Relaxed surfaces of TlRhGeS4 (R-3)

Miller indices refer to the conventional cell with roughly a = 6.0 Å, c = 34.4 Å. A slab's termination, or an adsorbate's site, needn't be the most stable one. Unless it was free, the lattice is the bulk crystal's, which may come from another functional.

A (0001) slab (2 Ge, 2 Rh, 8 S and 2 Tl atoms), relaxed in r2SCAN:
14
Lattice="5.9915 0 0 -2.9957 5.1888 0 0 0 22.8516" pbc="T T F"
Tl 0 0 7.29
S 0 3.459 7.275
Ge 0 3.459 9.41
S 1.869 0.174 10.022
S 4.906 1.532 10.022
S 2.212 3.483 10.022
Rh 2.996 1.73 11.398
Rh 0 0 11.454
S 4.081 0.198 12.829
S 1.127 1.556 12.829
S 3.78 3.435 12.829
Ge 0 3.459 13.442
Tl 2.996 1.73 15.562
S 0 3.459 15.576
